Relaxed structures from a DFT study of Rh-Al divacancy in RhAl (Pm-3m)

They can include metastable forms and reference structures, such as a clean host or a free molecule. Learned potentials proposed many of the starting structures, and made any amorphous part.

A periodic cell (53 Al and 53 Rh atoms), relaxed in r2SCAN:
106
Lattice="8.9356 8.9356 0 8.9356 0 8.9356 8.9356 -8.9356 0" pbc="T T T"
Rh 8.939 -2.974 0.007
Rh 11.909 -2.97 0.002
Rh 5.962 0.003 0.006
Rh 11.915 0.001 0.005
Rh 17.872 0 0.019
Rh 5.967 2.973 0.001
Rh 8.937 2.979 0.005
Rh 11.91 2.974 0
Al 7.461 -4.482 1.488
Al 10.423 -4.529 1.488
Al 13.39 -4.482 1.488
Al 4.455 -1.475 1.488
Al 7.447 -1.489 1.492
Al 10.424 -1.491 1.492
Al 13.404 -1.489 1.489
Al 16.395 -1.477 1.482
Al 4.407 1.487 1.487
Al 7.445 1.488 1.492
Al 10.423 1.487 1.493
Al 13.405 1.487 1.489
Al 16.44 1.489 1.487
Al 7.447 4.468 1.488
Al 10.423 4.469 1.489
Al 13.403 4.467 1.489
Al 10.425 7.504 1.486
Rh 11.92 -5.952 2.986
Rh 8.928 -5.95 2.979
Rh 5.961 -2.975 2.981
Rh 8.939 -2.962 2.985
Rh 11.906 -2.967 2.979
Rh 14.894 -2.978 2.978
Rh 2.986 -0.009 2.979
Rh 5.974 0.003 2.984
Rh 8.937 0.001 2.95
Rh 11.903 0.001 2.986
Rh 14.881 0.002 2.971
Rh 17.858 -0.013 3.001
Rh 5.97 2.97 2.979
Rh 8.937 2.967 2.986
Rh 11.907 2.971 2.981
Rh 14.885 2.973 2.976
Rh 8.938 5.945 2.971
Rh 11.909 5.949 2.976
Al 19.357 1.485 4.409
Al 13.392 -7.449 4.455
Al 10.423 -4.48 4.455
Al 13.387 -4.484 4.453
Al 16.382 -4.47 4.468
Al 13.402 -1.49 4.468
Al 16.399 -1.473 4.455
Al 19.358 -1.475 4.457
Al 7.499 -1.437 4.524
Al 10.369 -1.436 4.525
Al 7.5 1.433 4.525
Al 10.365 1.429 4.534
Al 13.403 1.488 4.468
Al 16.397 1.486 4.456
Al 10.424 4.466 4.468
Al 13.404 4.468 4.468
Al 16.399 4.453 4.452
Al 13.389 7.463 4.452
Rh 17.873 -5.927 5.946
Rh 11.945 0.001 5.946
Rh 11.903 2.967 5.945
Rh 14.901 -5.967 5.956
Rh 11.905 -2.971 5.956
Rh 14.889 -2.983 5.957
Rh 17.872 -2.957 5.957
Rh 14.915 0 5.956
Rh 17.875 0.003 5.966
Rh 20.826 0.003 5.964
Rh 23.796 0 5.956
Rh 14.89 2.981 5.956
Rh 17.875 2.954 5.964
Rh 20.849 2.977 5.965
Rh 17.872 5.924 5.956
Rh 11.917 5.953 5.956
Rh 14.901 5.965 5.956
Al 16.45 -7.501 7.399
Al 13.403 -4.469 7.444
Al 16.384 -1.488 7.444
Al 19.358 -1.488 7.443
Al 22.341 -1.489 7.444
Al 10.371 -1.421 7.399
Al 10.384 1.448 7.448
Al 16.384 1.486 7.443
Al 19.358 1.486 7.442
Al 22.341 1.488 7.444
Al 16.383 4.47 7.444
Al 19.359 4.47 7.443
Al 16.456 7.519 7.404
Al 16.398 -4.487 7.461
Al 19.359 -4.482 7.456
Al 13.385 -1.473 7.46
Al 13.39 1.487 7.456
Al 13.387 4.451 7.46
Rh 17.866 -5.963 8.918
Rh 14.894 -2.978 8.935
Rh 11.909 -0.006 8.918
Rh 17.873 0.001 8.92
Rh 23.831 0.003 8.929
Rh 11.916 2.979 8.921
Rh 23.824 2.97 8.934
Rh 14.897 5.961 8.931
Rh 17.875 5.959 8.929
Rh 20.842 5.952 8.933

A periodic cell (53 Al and 53 Rh atoms), relaxed in r2SCAN:
106
Lattice="8.9356 8.9356 0 8.9356 0 8.9356 8.9356 -8.9356 0" pbc="T T T"
Rh 5.954 -2.982 0.001
Rh 11.915 -2.973 0.003
Rh 8.942 -2.947 0.006
Rh 5.989 0.006 0.005
Rh 8.941 0.006 0.005
Rh 11.897 0.004 0.003
Rh 5.963 2.979 0.003
Rh 8.94 2.961 0.003
Rh 11.917 2.981 0.002
Rh 14.896 2.965 0.003
Rh 5.965 5.964 -0.001
Rh 11.901 5.96 0.002
Al 16.44 -1.432 1.436
Al 16.522 1.425 1.425
Al 10.361 7.586 1.424
Al 7.457 -4.481 1.49
Al 10.422 -4.531 1.486
Al 13.39 -4.481 1.486
Al 4.455 -1.479 1.49
Al 7.449 -1.487 1.488
Al 10.425 -1.489 1.488
Al 13.407 -1.489 1.488
Al 4.405 1.486 1.486
Al 7.447 1.489 1.488
Al 10.425 1.489 1.488
Al 13.412 1.488 1.488
Al 7.447 4.471 1.488
Al 10.424 4.476 1.488
Al 13.404 4.468 1.487
Rh 11.923 -5.948 2.987
Rh 5.959 -2.977 2.976
Rh 8.94 -2.973 2.978
Rh 11.909 -2.968 2.973
Rh 14.895 -2.976 2.974
Rh 5.963 0.004 2.978
Rh 8.94 0.004 2.96
Rh 11.917 0.003 2.98
Rh 14.896 0.003 2.964
Rh 17.845 -0.027 3.021
Rh 5.968 2.974 2.973
Rh 8.939 2.981 2.98
Rh 11.91 2.975 2.974
Rh 14.888 2.971 2.971
Rh 17.858 2.974 2.973
Rh 8.939 5.96 2.964
Rh 11.907 5.952 2.97
Rh 11.91 8.922 2.973
Al 19.358 1.487 4.404
Al 13.39 -7.448 4.453
Al 10.423 -4.481 4.454
Al 13.39 -4.481 4.454
Al 16.386 -4.468 4.466
Al 7.447 -1.489 4.467
Al 10.425 -1.489 4.47
Al 13.403 -1.486 4.466
Al 16.394 -1.478 4.458
Al 19.362 -1.479 4.454
Al 7.447 1.489 4.47
Al 10.424 1.489 4.475
Al 13.404 1.488 4.467
Al 16.393 1.49 4.454
Al 10.424 4.468 4.467
Al 13.401 4.465 4.464
Al 16.397 4.451 4.451
Al 13.387 7.461 4.451
Rh 8.935 -0.001 5.93
Rh 14.895 -5.961 5.959
Rh 8.936 -2.971 5.963
Rh 11.91 -2.976 5.959
Rh 14.894 -2.978 5.957
Rh 17.873 -2.982 5.953
Rh 20.848 -2.977 5.958
Rh 5.965 0 5.964
Rh 11.901 0.003 5.96
Rh 14.89 0.001 5.953
Rh 17.878 0.006 5.988
Rh 20.851 0.004 5.962
Rh 8.939 2.965 5.96
Rh 11.907 2.971 5.951
Rh 14.894 2.976 5.958
Rh 17.875 2.979 5.962
Rh 20.845 2.974 5.967
Rh 14.893 5.957 5.957
Al 13.403 -4.469 7.449
Al 16.386 -1.485 7.45
Al 19.36 -1.487 7.449
Al 22.34 -1.489 7.446
Al 16.385 1.488 7.448
Al 19.36 1.489 7.446
Al 22.342 1.489 7.447
Al 16.383 4.468 7.446
Al 19.36 4.471 7.446
Al 16.439 -7.499 7.503
Al 16.394 -4.477 7.457
Al 19.362 -4.481 7.456
Al 13.394 -1.478 7.457
Al 10.373 -1.432 7.503
Al 13.39 1.49 7.456
Al 13.387 4.452 7.461
Al 16.433 7.497 7.496
Al 10.361 1.425 7.586
Rh 17.845 -5.915 8.908
Rh 11.957 -0.027 8.908
Rh 23.803 -0.001 8.934
Rh 11.91 2.974 8.921
Rh 17.871 5.931 8.934

A periodic cell (53 Al and 53 Rh atoms), relaxed in r2SCAN:
106
Lattice="8.9356 8.9356 0 8.9356 0 8.9356 8.9356 -8.9356 0" pbc="T T T"
Rh 5.973 -5.966 0.002
Rh 5.935 -2.968 0.002
Rh 5.95 0.007 0.005
Rh 8.939 0.003 0.002
Rh 11.912 0.003 0.002
Rh 14.901 0.007 0.005
Rh 5.942 2.97 0.002
Rh 8.933 2.957 0.001
Rh 11.918 2.957 0.001
Rh 5.981 5.968 0.002
Rh 10.425 -7.863 1.072
Al 4.392 -1.438 1.45
Al 16.459 -1.438 1.45
Al 4.248 1.395 1.394
Al 16.603 1.395 1.394
Al 10.425 7.566 1.408
Al 7.454 -4.475 1.485
Al 10.425 -4.485 1.497
Al 13.397 -4.475 1.485
Al 7.434 -1.48 1.485
Al 10.425 -1.484 1.481
Al 13.417 -1.48 1.485
Al 7.428 1.484 1.483
Al 10.425 1.484 1.483
Al 13.423 1.484 1.483
Al 7.447 4.464 1.485
Al 10.425 4.468 1.486
Al 13.404 4.464 1.485
Rh 8.939 -5.969 2.965
Rh 11.912 -5.969 2.965
Rh 5.956 -2.977 2.971
Rh 8.937 -2.971 2.975
Rh 11.913 -2.971 2.975
Rh 14.895 -2.977 2.971
Rh 5.942 0.003 2.968
Rh 8.933 0.003 2.956
Rh 11.918 0.002 2.956
Rh 14.909 0.003 2.968
Rh 5.95 2.963 2.962
Rh 8.936 2.974 2.973
Rh 11.915 2.974 2.973
Rh 14.901 2.963 2.962
Rh 8.94 5.956 2.966
Rh 11.911 5.956 2.966
Rh 17.879 -0.028 3.072
Rh 20.843 -0.028 3.072
Al 13.388 -4.485 4.449
Al 19.361 1.498 4.449
Al 16.398 4.45 4.449
Al 13.397 -7.449 4.459
Al 10.425 -4.478 4.457
Al 16.374 -4.476 4.458
Al 7.447 -1.483 4.462
Al 10.425 -1.488 4.463
Al 13.404 -1.483 4.462
Al 16.374 -1.488 4.471
Al 19.361 -1.502 4.486
Al 7.447 1.486 4.463
Al 10.425 1.487 4.467
Al 13.404 1.486 4.463
Al 16.389 1.486 4.459
Al 10.425 4.463 4.462
Al 13.412 4.459 4.458
Al 13.412 7.447 4.471
Rh 8.95 -0.004 5.938
Rh 11.9 -0.004 5.938
Rh 14.895 -5.964 5.958
Rh 8.938 -2.971 5.963
Rh 11.913 -2.971 5.963
Rh 14.884 -2.976 5.959
Rh 17.867 -2.98 5.954
Rh 5.981 0.003 5.966
Rh 14.87 0.003 5.966
Rh 17.861 -0.002 5.993
Rh 20.861 -0.002 5.993
Rh 8.94 2.967 5.954
Rh 11.911 2.967 5.954
Rh 14.892 2.972 5.958
Rh 17.873 2.976 5.964
Rh 20.849 2.976 5.964
Rh 11.92 5.955 5.954
Rh 14.903 5.96 5.959
Al 16.374 -4.464 7.446
Al 19.361 -4.449 7.432
Al 13.412 4.472 7.446
Al 19.361 4.465 7.446
Al 16.459 -7.485 7.497
Al 13.404 -4.472 7.452
Al 16.365 -1.481 7.454
Al 19.361 -1.481 7.454
Al 22.357 -1.481 7.454
Al 10.425 -1.409 7.526
Al 13.331 -1.431 7.503
Al 13.327 1.451 7.497
Al 16.369 1.486 7.455
Al 19.361 1.482 7.451
Al 22.353 1.486 7.455
Al 16.382 4.463 7.452
Al 16.456 7.505 7.503
Al 10.425 1.409 7.565
Rh 17.879 -5.863 8.906
Rh 20.843 -5.863 8.906
Rh 17.861 -2.942 8.932
Rh 20.861 -2.942 8.932
Rh 17.886 5.939 8.93
Rh 20.836 5.939 8.93
